Relaxed surfaces of LaPd2Al3 (P6/mmm)

Miller indices refer to the conventional cell with roughly a = 5.5 Å, c = 4.2 Å. A slab's termination, or an adsorbate's site, needn't be the most stable one. Unless it was free, the lattice is the bulk crystal's, which may come from another functional.

A (10-10) slab (9 Al, 3 La and 6 Pd atoms), relaxed in r2SCAN with the first 6 atoms held:
18
Lattice="4.258 0 0 0 5.4987 0 0 0 28.3387" pbc="T T F"
Pd 0 0 12.582
Al 2.129 1.375 13.376
Al 2.129 4.124 13.376
Pd 0 2.749 14.169
La 0 0 15.757
Al 2.129 2.749 15.757
Pd 0 2.749 8.191
Al 2.129 1.362 8.547
Al 2.129 4.136 8.547
Pd 0 0 9.116
Al 2.129 0 10.96
La 0 2.749 11.018
Pd 0 2.749 17.317
Al 2.129 1.389 18.153
Al 2.129 4.11 18.153
Pd 0 0 18.867
La 0 2.749 20.435
Al 2.129 0 20.452

A (11-20) slab (15 Al, 5 La and 10 Pd atoms), relaxed in r2SCAN:
30
Lattice="4.258 0 0 0 9.524 0 0 0 29.3867" pbc="T T F"
Al 2.129 7.089 8.034
Al 2.129 0.052 9.144
Pd 0 8.038 9.138
La 0 4.788 9.174
Pd 0 1.487 9.437
Al 2.129 2.435 10.495
Al 2.129 7.156 10.637
Pd 0 3.188 11.937
Al 2.129 4.752 11.905
Pd 0 6.294 11.973
La 0 9.493 11.96
Al 2.129 2.37 13.297
Al 2.129 7.145 13.323
Al 2.129 0.012 14.693
Pd 0 1.598 14.693
La 0 4.757 14.693
Pd 0 7.924 14.693
Al 2.129 2.37 16.09
Al 2.129 7.145 16.064
Pd 0 3.188 17.45
Pd 0 6.294 17.414
La 0 9.493 17.427
Al 2.129 4.752 17.482
Al 2.129 7.156 18.75
Al 2.129 2.435 18.892
Pd 0 1.487 19.95
Al 2.129 0.052 20.243
La 0 4.788 20.213
Pd 0 8.038 20.249
Al 2.129 7.089 21.353

A (11-21) slab (30 Al, 10 La and 20 Pd atoms), relaxed in r2SCAN:
60
Lattice="6.9546 0 0 -0.8664 13.8821 0 0 0 27.1885" pbc="T T F"
Al -0.545 13.591 8.114
La 4.798 2.003 8.922
Al 1.26 1.991 9.002
Al 0.871 8.934 9.039
La 4.392 8.968 8.973
Al 4.186 12.502 8.988
Al 4.607 5.518 9.06
Pd -0.428 11.263 9.068
Pd 1.775 13.616 9.073
Pd -0.055 4.296 9.154
Pd 2.228 6.714 9.155
Al 2.402 4.245 9.985
Al 1.995 11.222 10.005
Pd 2.64 1.918 11.273
Al 0.214 3.035 11.291
Pd 4.734 4.158 11.301
La 0.001 6.533 11.259
Al 3.502 6.547 11.289
Pd 2.218 8.905 11.297
Al -0.222 9.983 11.287
Pd 4.326 11.14 11.265
Al 3.082 13.483 11.286
La -0.414 13.464 11.389
Al 4.574 8.788 12.426
Al 4.99 1.832 12.459
Al 2.822 0.621 13.607
Pd 0.424 1.787 13.609
La 2.607 4.085 13.594
Al 6.084 4.085 13.594
Pd 4.79 6.383 13.579
Al 2.391 7.548 13.581
Pd 0.012 8.703 13.581
La 2.174 11.026 13.594
Al 5.651 11.026 13.594
Pd 4.335 13.348 13.607
Al 0.224 6.338 14.73
Al -0.227 13.263 14.763
La 4.761 8.588 15.799
Al 1.712 1.622 15.899
La 5.213 1.637 15.93
Pd 0.48 4.011 15.887
Al 5 5.134 15.898
Pd 2.574 6.251 15.916
Al 1.266 8.569 15.902
Pd 0.022 10.911 15.924
Al 4.57 12.069 15.901
Pd 2.129 13.146 15.892
Al 2.812 3.925 17.203
Al 2.353 10.829 17.184
Pd 2.986 1.456 18.033
Pd 5.269 3.873 18.035
Al 0.607 2.651 18.129
Pd 2.572 8.435 18.115
Pd 4.776 10.789 18.12
Al 3.476 13.117 18.149
Al 3.954 6.178 18.187
Al 0.162 9.55 18.201
La -0.044 13.084 18.216
La 0.416 6.167 18.266
Al 4.893 8.461 19.074

A (20-21) slab (30 Al, 10 La and 20 Pd atoms), relaxed in r2SCAN:
60
Lattice="5.4987 0 0 0 19.5139 0 0 0 26.0308" pbc="T T F"
La 0 19.472 7.966
Al 2.749 1.887 8.826
Pd 2.749 4.577 8.754
Pd 0 14.214 8.769
Al 1.378 6.797 8.933
Al 4.12 6.797 8.933
Al 1.347 16.516 8.854
Al 4.152 16.516 8.854
Al 0 11.605 8.96
Pd 2.749 18.668 9.154
Pd 0 9 9.326
La 0 3.689 9.82
La 2.749 13.47 9.847
Pd 2.749 8.28 10.523
Pd 0 17.973 10.637
Al 1.374 0.72 10.865
Al 4.125 0.72 10.865
Al 2.749 5.62 11.003
Al 1.364 10.413 10.99
Al 4.135 10.413 10.99
Al 0 15.35 10.988
Pd 2.749 2.959 11.303
Pd 0 12.668 11.358
La 0 7.44 12.035
La 2.749 17.19 11.967
Pd 0 2.215 12.578
Pd 2.749 11.922 12.619
Al 1.375 4.413 13.015
Al 4.124 4.413 13.015
Al 2.749 9.247 13.041
Al 1.375 14.169 13.015
Al 4.124 14.169 13.015
Al 0 19.092 12.99
Pd 0 16.417 13.411
Pd 2.749 6.61 13.453
La 2.749 1.385 13.996
La 0 11.149 14.064
Pd 0 5.866 14.728
Pd 2.749 15.671 14.672
Al 0 3.205 15.028
Al 2.749 12.989 15.043
Al 1.385 17.926 15.04
Al 4.113 17.926 15.04
Al 1.375 8.105 15.166
Al 4.123 8.105 15.166
Pd 2.749 10.366 15.394
Pd 0 0.545 15.508
La 2.749 5.136 16.211
La 0 14.869 16.184
Pd 2.749 19.339 16.704
Pd 0 9.671 16.877
Al 1.371 2.028 17.098
Al 4.128 2.028 17.098
Al 2.749 16.734 17.071
Al 0 6.938 17.205
Al 1.403 11.823 17.176
Al 4.096 11.823 17.176
Pd 0 4.248 17.276
Pd 2.749 14.125 17.262
La 2.749 8.867 18.065
